Relaxed crystal structures

Dy2Zn17 (R-3m), relaxed in r2SCAN:
{"group": "R-3m", "cell": {"a": 8.849, "c": 12.951}, "sites": [["Dy", "6c", 0, 0, 0.3359], ["Zn", "6c", 0, 0, 0.0994], ["Zn", "9d", 0.5, 0, 0.5], ["Zn", "18f", 0.2961, 0, 0], ["Zn", "18h", 0.1622, 0.8378, 0.4866]]}

Dy2Ni9Ga8 (R-3m), relaxed in r2SCAN:
{"group": "R-3m", "cell": {"a": 8.672, "c": 11.985}, "sites": [["Dy", "6c", 0, 0, 0.3613], ["Ga", "6c", 0, 0, 0.1166], ["Ni", "9d", 0.5, 0, 0.5], ["Ga", "18f", 0.3153, 0, 0], ["Ni", "18h", 0.1659, 0.8341, 0.4925]]}

Ca2Pt9Ga8 (R-3m), relaxed in r2SCAN:
{"group": "R-3m", "cell": {"a": 9.524, "c": 12.251}, "sites": [["Ca", "6c", 0, 0, 0.3576], ["Ga", "6c", 0, 0, 0.1022], ["Pt", "9d", 0.5, 0, 0.5], ["Ga", "18f", 0.3279, 0, 0], ["Pt", "18h", 0.1666, 0.8334, 0.497]]}

Ca2Pt9In2Ga6 (R-3m), relaxed in r2SCAN:
{"group": "R-3m", "cell": {"a": 9.589, "c": 12.436}, "sites": [["Ca", "6c", 0, 0, 0.3663], ["In", "6c", 0, 0, 0.1141], ["Pt", "9d", 0.5, 0, 0.5], ["Ga", "18f", 0.3257, 0, 0], ["Pt", "18h", 0.1634, 0.8366, 0.4929]]}

Ca2Ni9Ga8 (R-3m), relaxed in r2SCAN:
{"group": "R-3m", "cell": {"a": 8.706, "c": 11.98}, "sites": [["Ca", "6c", 0, 0, 0.3666], ["Ga", "6c", 0, 0, 0.126], ["Ni", "9d", 0.5, 0, 0.5], ["Ga", "18f", 0.321, 0, 0], ["Ni", "18h", 0.1699, 0.8301, 0.496]]}

Ca2Ni9Al8 (R-3m), relaxed in r2SCAN:
{"group": "R-3m", "cell": {"a": 8.686, "c": 11.963}, "sites": [["Ca", "6c", 0, 0, 0.3667], ["Al", "6c", 0, 0, 0.1193], ["Ni", "9d", 0.5, 0, 0.5], ["Al", "18f", 0.3151, 0, 0], ["Ni", "18h", 0.1705, 0.8295, 0.494]]}

Mg2Ni9Ga8 (R-3m), relaxed in r2SCAN:
{"group": "R-3m", "cell": {"a": 8.548, "c": 12.013}, "sites": [["Mg", "6c", 0, 0, 0.3875], ["Ga", "6c", 0, 0, 0.147], ["Ni", "9d", 0.5, 0, 0.5], ["Ga", "18f", 0.3291, 0, 0], ["Ni", "18h", 0.166, 0.834, 0.4999]]}

Li2Ni9Ga6Ge2 (R-3m), relaxed in r2SCAN:
{"group": "R-3m", "cell": {"a": 8.487, "c": 12.029}, "sites": [["Li", "6c", 0, 0, 0.3961], ["Ge", "6c", 0, 0, 0.1541], ["Ni", "9d", 0.5, 0, 0.5], ["Ga", "18f", 0.3365, 0, 0], ["Ni", "18h", 0.1686, 0.8314, 0.502]]}

Mg2Ni9Ga6Al2 (R-3m), relaxed in r2SCAN:
{"group": "R-3m", "cell": {"a": 8.53, "c": 12.011}, "sites": [["Mg", "6c", 0, 0, 0.3864], ["Al", "6c", 0, 0, 0.1419], ["Ni", "9d", 0.5, 0, 0.5], ["Ga", "18f", 0.3276, 0, 0], ["Ni", "18h", 0.1664, 0.8336, 0.4991]]}

Mg2Ni9Zn2Ga6 (R-3m), relaxed in r2SCAN:
{"group": "R-3m", "cell": {"a": 8.594, "c": 11.822}, "sites": [["Mg", "6c", 0, 0, 0.3809], ["Zn", "6c", 0, 0, 0.1396], ["Ni", "9d", 0.5, 0, 0.5], ["Ga", "18f", 0.3258, 0, 0], ["Ni", "18h", 0.1651, 0.8349, 0.4982]]}

Mg2Ni9Ga8 (P6/mmm), relaxed in r2SCAN:
{"group": "P6/mmm", "cell": {"a": 4.941, "c": 12.014}, "sites": [["Mg", "2e", 0, 0, 0.1118], ["Ga", "2e", 0, 0, 0.3532], ["Ni", "3f", 0.5, 0, 0], ["Ni", "6i", 0.5, 0, 0.3342], ["Ga", "4h", "1/3", "2/3", 0.1654], ["Ga", "2d", "1/3", "2/3", 0.5]]}

Mg2Ni9Ga8 (I4/m), relaxed in r2SCAN:
{"group": "I4/m", "cell": {"a": 9.123, "c": 5.794}, "sites": [["Mg", "4d", 0, 0.5, 0.25], ["Ga", "16i", 0.2017, 0.0891, 0.2358], ["Ni", "2b", 0, 0, 0.5], ["Ni", "8h", 0.1183, 0.2937, 0], ["Ni", "8h", 0.3971, 0.2211, 0]]}
